Relaxed structures from a DFT study of these cases:
- an O vacancy with added H near the interface of Al2O3 on GaN(0001)
- an O vacancy near the interface of Al2O3 on GaN(0001)

They can include metastable forms and reference structures, such as a clean host or a free molecule. Learned potentials proposed many of the starting structures, and made any amorphous part.

A periodic cell (Al52Ga75H5N75O78, charge +3), relaxed in HSE06:
285
Lattice="11.4785 0 0 -0.4415 11.47 0 -0.3313 -0.3754 23.6772" pbc="T T T"
N 5.589 3.238 0
N 8.733 2.452 0.135
N 2.527 4.012 0.082
N 10.944 4.791 0.105
N 7.845 5.496 0.063
N 6.943 8.555 0.143
N 0.802 10.088 0.053
N 6.53 0.166 0.248
N 0.333 1.689 0.204
N 4.734 6.283 0.17
N 3.887 9.349 0.188
N 1.665 7.064 0.267
N 10.033 7.84 0.309
N 9.156 10.892 0.297
Ga 5.156 1.483 0.701
Ga 2.153 2.202 0.709
Ga 7.347 3.733 0.706
Ga 10.471 3.017 0.775
Ga 4.304 4.474 0.762
Ga 1.209 5.239 0.803
Ga 9.572 6.002 0.809
Ga 6.538 6.753 0.789
Ga 3.455 7.564 0.844
Ga 5.652 9.826 0.839
Ga 2.541 10.627 0.77
Ga 10.965 11.344 0.82
Ga 8.291 0.726 0.872
Ga 0.33 8.357 0.857
Ga 8.668 9.087 0.896
N 5.164 1.439 2.683
N 2.093 2.2 2.679
N 10.478 2.974 2.726
N 7.373 3.73 2.696
N 4.286 4.494 2.723
N 1.2 5.26 2.749
N 6.503 6.789 2.743
N 2.522 10.616 2.723
N 8.264 0.687 2.796
N 9.584 6.015 2.76
N 3.41 7.56 2.775
N 0.325 8.33 2.788
N 8.69 9.088 2.816
N 5.621 9.847 2.772
N 10.933 11.371 2.755
Ga 3.407 0.933 3.349
Ga 5.614 3.216 3.342
Ga 6.483 0.176 3.379
Ga 0.329 1.7 3.358
Ga 8.704 2.484 3.375
Ga 2.524 3.977 3.359
Ga 10.912 4.75 3.39
Ga 7.813 5.503 3.373
Ga 4.738 6.272 3.373
Ga 1.642 7.038 3.403
Ga 10.024 7.801 3.399
Ga 6.927 8.564 3.423
Ga 3.845 9.351 3.388
Ga 0.773 10.11 3.413
Ga 9.155 10.877 3.406
N 6.478 0.162 5.336
N 3.386 0.922 5.311
N 0.305 1.689 5.318
N 8.699 2.466 5.335
N 5.604 3.22 5.309
N 2.503 3.978 5.323
N 10.893 4.747 5.348
N 7.801 5.52 5.334
N 4.721 6.287 5.333
N 3.83 9.345 5.343
N 1.621 7.036 5.356
N 10.01 7.802 5.357
N 6.922 8.575 5.375
N 0.749 10.101 5.357
N 9.145 10.866 5.357
Ga 8.253 0.674 5.947
Ga 5.147 1.439 5.936
Ga 7.368 3.736 5.949
Ga 4.273 4.497 5.925
Ga 11.35 -0.089 5.979
Ga 2.064 2.192 5.953
Ga 10.467 2.959 5.972
Ga 1.177 5.248 5.974
Ga 9.563 6.018 5.975
Ga 6.483 6.789 5.98
Ga 3.388 7.558 5.955
Ga 0.293 8.317 5.976
Ga 8.694 9.084 5.99
Ga 5.591 9.851 5.979
Ga 2.509 10.616 5.978
N 11.349 -0.103 7.941
N 8.247 0.659 7.904
N 5.128 1.438 7.891
N 2.049 2.184 7.918
N 10.464 2.947 7.944
N 7.364 3.743 7.912
N 4.262 4.511 7.885
N 9.538 6.013 7.945
N 3.361 7.561 7.918
N 0.271 8.312 7.936
N 2.491 10.605 7.944
N 1.153 5.24 7.953
N 6.467 6.807 7.958
N 8.686 9.082 7.965
N 5.573 9.848 7.954
Ga 6.472 0.185 8.507
Ga 3.37 0.92 8.546
Ga 8.68 2.442 8.516
Ga 5.587 3.226 8.467
Ga 2.513 3.961 8.505
Ga 4.684 6.295 8.513
Ga 1.595 7.043 8.524
Ga 0.3 1.662 8.591
Ga 10.844 4.74 8.572
Ga 7.776 5.522 8.579
Ga 9.998 7.783 8.58
Ga 6.916 8.598 8.567
Ga 3.8 9.331 8.567
Ga 0.73 10.08 8.585
Ga 9.144 10.879 8.566
N 5.582 3.239 10.408
N 6.447 0.218 10.454
N 3.355 0.917 10.522
N 8.667 2.441 10.456
N 2.542 3.952 10.47
N 4.651 6.322 10.49
N 1.565 7.018 10.489
N 9.166 10.888 10.526
N 0.299 1.635 10.594
N 10.799 4.74 10.581
N 7.707 5.547 10.592
N 9.978 7.755 10.555
N 6.907 8.645 10.592
N 3.776 9.311 10.569
N 0.737 10.027 10.561
Ga 5.127 1.495 11.021
Ga 4.306 4.508 11.027
Ga 1.166 5.202 10.957
Ga 10.404 2.901 11.086
Ga 7.333 3.698 11.051
Ga 6.379 6.87 11.098
Ga 3.289 7.527 11.124
Ga 8.728 9.127 11.1
Ga 5.535 9.945 11.054
Ga 8.225 0.665 11.159
Ga 2.062 2.205 11.159
Ga 0.257 8.251 11.188
Ga 2.467 10.609 11.175
Ga -0.115 -0.175 11.262
Ga 9.458 6.027 11.273
H 8.209 0.579 12.7
O 4.927 4.699 12.845
O 1.288 5.065 12.793
O 4.916 1.746 12.914
O 7.296 3.286 12.866
O 5.257 10.296 12.918
O 1.82 2.456 13.033
O 10.367 2.905 13.008
O 3.056 7.086 13.047
O 5.813 7.397 13.024
O 9.052 9.055 12.95
O 0.276 7.946 13.112
O -0.231 10.809 13.098
O 2.57 10.901 13.055
O 8.894 6.193 13.189
Al 0.47 3.653 13.627
Al 4.537 6.234 13.613
Al 4.553 0.16 13.704
Al 5.633 3.237 13.745
Al 1.356 6.605 13.663
Al 8.733 2.905 13.852
Al 8.418 7.739 13.86
Al 5.591 8.935 13.91
Al 10.692 9.286 14.035
Al 1.18 11.237 14.247
O -0.376 4.937 14.509
Al 2.749 2.503 14.558
O 8.697 1.35 14.749
H 3.421 8.994 14.727
O 4.143 3.501 14.937
Al 9.562 5.663 14.923
O 7.062 8.643 14.92
O 5.626 0.363 15.083
O 3.194 0.83 15.062
O 8.822 4.077 15.123
O 9.709 7.753 15.092
O 4.283 9.153 15.14
O 0.563 0.882 15.21
O 0.865 9.708 15.191
O 9.615 10.359 15.232
Al 10.268 0.637 15.308
O 6.618 2.959 15.263
O 1.335 3.305 15.346
O 4.51 6.335 15.342
O 1.564 6.183 15.413
Al 7.093 1.18 15.618
O 7.613 6.056 15.911
Al 8.2 9.737 16.003
Al 0.376 4.898 16.137
Al 7.456 4.262 16.31
Al 3.042 6.475 16.287
Al 6.788 7.465 16.448
Al 4.593 0.872 16.521
O 10.403 5.902 16.614
O 7.343 11.101 16.578
Al 0.69 2.075 16.704
Al 4.403 3.967 16.661
O 10.39 1.629 16.758
O 2.583 8.138 16.846
Al 1.065 9.192 16.845
Al 9.771 7.485 17.017
Al 4.064 9.118 17.014
O 8.17 8.386 17.136
O 6.222 1.431 17.232
O 3.868 2.372 17.26
O 5.955 4.475 17.402
O 3.208 5.143 17.423
O 5.407 7.995 17.421
O -0.575 8.805 17.406
O 0.266 3.708 17.509
O 4.014 10.799 17.482
O 8.639 3.96 17.734
Al 9.587 2.518 18.007
Al 7.217 0.365 18.104
O 1.597 1.409 18.102
O 1.579 9.886 18.439
O 8.559 1.233 18.727
O 9.666 6.979 18.831
Al 9.048 5.257 18.911
Al 3.363 2.336 18.969
Al 10.387 9.451 19.021
Al 1.614 0.024 19.214
Al 5.874 4.592 19.235
Al 5.101 7.643 19.219
O 3.762 8.831 19.222
O -0.57 11.121 19.228
Al 2.909 5.314 19.348
O 1.604 6.627 19.304
O 8.759 10.139 19.307
O 5.972 10.778 19.257
O 10.63 2.236 19.424
Al 0.381 3.506 19.379
O 2.196 3.655 19.408
O 4.638 5.982 19.401
Al 4.152 10.698 19.425
O 3.434 0.617 19.609
O 10.687 4.884 19.596
Al 1.897 8.433 19.585
Al 9.921 0.576 19.688
O 4.839 3.224 19.694
O 7.497 5.137 19.779
Al -0.239 6.635 19.8
O 6.583 8.096 19.931
Al 7.207 9.686 19.875
O 0.055 8.471 19.978
O 1.6 -0.287 21.122
O 0.557 3.602 21.32
O 3.008 5.185 21.286
O 3.971 10.582 21.305
O 9.356 0.649 21.4
O 6.734 2.069 21.367
O 2.031 8.643 21.383
O 10.785 6.355 21.549
O 3.423 2.282 21.583
Al 5.246 2.923 21.612
O 8.951 3.851 21.599
O 5.769 4.766 21.563
O 4.816 7.653 21.628
O 7.312 9.751 21.629
Al 3.17 0.464 21.717
Al 7.575 5.111 21.737
O 8.036 6.91 21.734
O 10.078 9.282 21.751
Al 0.489 9.612 21.808
Al 8.34 2.136 21.938
Al 2.248 3.651 21.866
Al 10.616 4.518 21.879
Al 6.661 8.075 21.906
Al 4.45 5.896 21.998
Al 3.633 8.986 22.034
Al 9.638 7.542 22.172
Al 8.812 10.498 22.163
H 6.242 -0.228 22.907
H -0.022 1.302 22.863
H 1.326 6.709 22.927
N 3.092 0.503 23.665

A periodic cell (Al52Ga75H4N75O79), relaxed in r2SCAN:
285
Lattice="11.4785 0 0 -0.4415 11.47 0 -0.3313 -0.3754 23.6772" pbc="T T T"
N 2.478 4.003 0.035
N 8.698 2.441 0.123
N 10.896 4.794 0.114
N 7.809 5.481 0.055
N 3.863 9.34 0.134
N 0.757 10.097 0.066
N 6.497 0.159 0.239
N 0.294 1.688 0.19
N 4.699 6.264 0.174
N 6.918 8.537 0.161
N 1.632 7.061 0.251
N 10.001 7.828 0.318
N 9.122 10.89 0.314
Ga 5.116 1.47 0.678
Ga 2.122 2.2 0.678
Ga 7.308 3.724 0.681
Ga 4.258 4.453 0.732
Ga 2.519 10.612 0.734
Ga 10.432 3.013 0.76
Ga 1.18 5.232 0.771
Ga 9.521 5.995 0.809
Ga 6.507 6.728 0.779
Ga 3.429 7.569 0.808
Ga 0.301 8.356 0.843
Ga 5.611 9.815 0.806
Ga 10.933 11.343 0.818
Ga 8.252 0.722 0.861
Ga 8.641 9.082 0.897
N 5.143 1.427 2.671
N 2.071 2.194 2.659
N 10.457 2.966 2.714
N 7.35 3.719 2.683
N 4.261 4.48 2.704
N 1.182 5.252 2.726
N 6.482 6.775 2.738
N 2.508 10.604 2.703
N 8.241 0.68 2.789
N 9.561 6.006 2.762
N 3.392 7.553 2.75
N 0.308 8.321 2.779
N 8.673 9.08 2.818
N 5.601 9.836 2.751
N 10.915 11.368 2.754
Ga 3.385 0.923 3.329
Ga 0.313 1.697 3.347
Ga 5.592 3.205 3.326
Ga 2.504 3.968 3.344
Ga 6.459 0.163 3.364
Ga 8.682 2.477 3.362
Ga 10.898 4.742 3.374
Ga 7.79 5.488 3.365
Ga 4.714 6.26 3.354
Ga 1.63 7.028 3.382
Ga 10.009 7.792 3.392
Ga 6.905 8.553 3.407
Ga 3.829 9.34 3.373
Ga 0.762 10.103 3.395
Ga 9.137 10.873 3.395
N 6.47 0.147 5.319
N 3.375 0.914 5.294
N 0.302 1.685 5.304
N 8.692 2.46 5.318
N 5.594 3.21 5.293
N 2.497 3.97 5.308
N 10.893 4.737 5.331
N 7.792 5.506 5.321
N 4.714 6.273 5.317
N 1.623 7.023 5.334
N 10.009 7.792 5.348
N 3.828 9.332 5.328
N 0.749 10.093 5.338
N 9.143 10.86 5.342
N 6.916 8.563 5.356
Ga 8.245 0.666 5.932
Ga 5.141 1.426 5.925
Ga 7.358 3.724 5.947
Ga 4.266 4.485 5.927
Ga 11.353 -0.095 5.967
Ga 2.06 2.189 5.953
Ga 10.461 2.951 5.963
Ga 1.177 5.24 5.971
Ga 9.556 6.002 5.961
Ga 6.476 6.777 5.972
Ga 3.387 7.545 5.955
Ga 0.302 8.306 5.96
Ga 8.689 9.077 5.976
Ga 5.59 9.836 5.978
Ga 2.511 10.605 5.969
N -0.109 -0.102 7.92
N 8.253 0.653 7.874
N 5.135 1.418 7.868
N 2.055 2.188 7.912
N 10.466 2.937 7.921
N 7.364 3.727 7.901
N 4.265 4.495 7.881
N 1.165 5.235 7.941
N 9.541 5.993 7.918
N 6.476 6.792 7.937
N 3.376 7.544 7.91
N 0.304 8.3 7.907
N 8.7 9.077 7.938
N 5.591 9.825 7.943
N 2.509 10.592 7.924
Ga 6.484 0.169 8.509
Ga 3.377 0.912 8.543
Ga 8.686 2.428 8.517
Ga 5.586 3.2 8.477
Ga 2.518 3.962 8.538
Ga 4.701 6.278 8.53
Ga 1.615 7.03 8.546
Ga 10.026 7.769 8.526
Ga 9.157 10.886 8.54
Ga 0.305 1.668 8.597
Ga 10.857 4.727 8.565
Ga 7.776 5.507 8.584
Ga 6.938 8.572 8.579
Ga 3.817 9.315 8.58
Ga 0.748 10.072 8.577
N 6.482 0.191 10.43
N 8.676 2.419 10.444
N 5.583 3.196 10.399
N 3.356 0.91 10.487
N 2.544 3.964 10.511
N 10.823 4.726 10.54
N 4.686 6.293 10.48
N 1.602 7.004 10.51
N 10.038 7.74 10.459
N 0.762 10.027 10.534
N 9.203 10.916 10.481
N 0.306 1.665 10.586
N 7.723 5.523 10.578
N 6.981 8.604 10.587
N 3.812 9.289 10.557
Ga 7.335 3.672 11.04
Ga 1.159 5.201 11.024
Ga 8.821 9.137 11.013
Ga 5.139 1.433 11.063
Ga 10.388 2.911 11.13
Ga 4.337 4.482 11.062
Ga 5.601 9.906 11.075
Ga -0.072 -0.147 11.238
Ga 8.239 0.649 11.189
Ga 2.081 2.193 11.173
Ga 9.499 6.027 11.196
Ga 6.399 6.845 11.187
Ga 3.346 7.505 11.158
Ga 0.283 8.258 11.183
Ga 2.502 10.602 11.185
H 8.278 0.515 12.72
O 7.286 3.241 12.832
O 9.518 9.113 12.767
O 4.942 1.593 12.892
O 4.934 4.601 12.86
O 1.08 5.143 12.887
O 5.406 10.194 12.857
O 1.818 2.483 13.036
O 10.296 3.019 13.018
O 9.124 6.34 13.039
O 5.827 7.268 13.009
O 2.607 10.931 13.004
O -0.078 10.988 13.049
O 3.13 6.983 13.051
O 0.429 8.049 13.108
Al 5.643 3.069 13.735
Al 0.468 3.613 13.709
Al 4.591 6.129 13.698
Al 1.455 6.699 13.671
Al 8.634 7.936 13.67
Al 4.666 -0.202 13.829
Al 10.897 9.496 13.948
Al 8.621 3.166 14
Al 5.654 8.857 14.056
Al 1.754 -0.164 14.267
O 7.437 9.071 14.313
Al 2.782 2.405 14.552
O 8.796 1.577 14.835
O 10.97 4.605 14.775
Al 9.733 5.819 14.849
O 4.252 3.234 14.899
O 4.237 9.711 14.884
O 8.421 4.693 14.978
O 5.673 0.598 15.061
O 3.158 0.745 15.125
O 9.663 7.636 15.086
O 9.699 10.454 15.13
O 0.605 0.995 15.165
O 6.783 3.029 15.242
O 0.869 9.787 15.176
Al 10.323 0.731 15.306
O 1.494 3.338 15.403
O 4.147 5.721 15.352
O 1.394 6.281 15.434
O 5.621 7.86 15.562
Al 7.142 1.293 15.671
Al 8.16 9.872 15.721
Al 0.364 4.923 16.271
Al 2.904 6.481 16.326
Al 7.373 4.377 16.426
Al 4.599 0.908 16.515
Al 4.231 4.097 16.496
Al 4.341 9.108 16.541
O 7.369 11.204 16.501
Al 0.755 2.103 16.718
O 10.407 5.952 16.712
O 2.735 8.192 16.745
O 10.468 1.596 16.833
Al 1.166 9.194 16.81
Al 6.711 7.564 16.9
Al 9.68 7.562 16.971
O 8.155 8.632 16.968
O 7.726 6.133 17.135
O 3.81 2.439 17.226
O 6.213 1.486 17.288
O 5.782 4.469 17.338
O -0.517 8.79 17.338
O 4.077 10.739 17.436
O 2.993 5.165 17.502
O 0.301 3.7 17.559
O 8.607 3.829 17.643
O 5.358 8.227 17.848
Al 9.554 2.447 18.041
Al 7.18 0.332 18.082
O 1.62 1.396 18.116
O 1.607 9.853 18.45
Al 8.852 5.433 18.574
O 8.544 1.156 18.747
O 9.602 7.212 18.843
Al 3.288 2.323 18.915
Al 10.315 9.366 18.948
Al 1.584 -0.015 19.193
Al 5.78 4.597 19.151
O -0.599 11.065 19.16
O 1.511 6.645 19.332
Al 4.103 10.646 19.329
O 5.946 10.779 19.282
Al 0.26 3.575 19.402
Al 2.816 5.328 19.363
O 4.556 5.977 19.439
O 8.732 10.109 19.395
O 10.602 2.216 19.467
O 2.125 3.634 19.519
O 10.523 4.965 19.455
Al 4.978 7.685 19.473
O 3.416 0.595 19.598
Al 9.913 0.513 19.691
O 4.782 3.218 19.693
O 7.428 5.101 19.718
Al 1.822 8.44 19.669
O 3.632 8.836 19.654
Al -0.353 6.662 19.763
Al 7.152 9.682 19.914
O 0.001 8.518 20.019
O 6.571 8.073 20.054
O 1.551 -0.293 21.115
O 0.45 3.673 21.314
O 2.933 5.218 21.314
O 9.352 0.638 21.418
O 6.696 2.036 21.369
O 3.964 10.645 21.372
O 10.733 6.348 21.535
O 1.907 8.605 21.501
O 3.379 2.276 21.593
Al 5.202 2.903 21.553
O 8.897 3.832 21.602
O 5.728 4.738 21.587
Al 7.531 5.089 21.632
Al 3.149 0.46 21.684
O 4.792 7.609 21.651
O 7.252 9.771 21.685
Al 2.182 3.647 21.774
O 8.01 6.873 21.757
O 10.02 9.266 21.811
Al 0.411 9.605 21.804
Al 8.311 2.116 21.915
Al 10.522 4.546 21.898
Al 6.648 8.061 21.932
Al 3.58 8.997 21.928
Al 4.411 5.864 21.998
Al 9.598 7.529 22.175
Al 8.768 10.493 22.174
H -0.068 1.288 22.847
H 6.195 -0.236 22.894
H 1.301 6.723 22.907
N 3.049 0.5 23.66
N 5.221 2.846 23.669
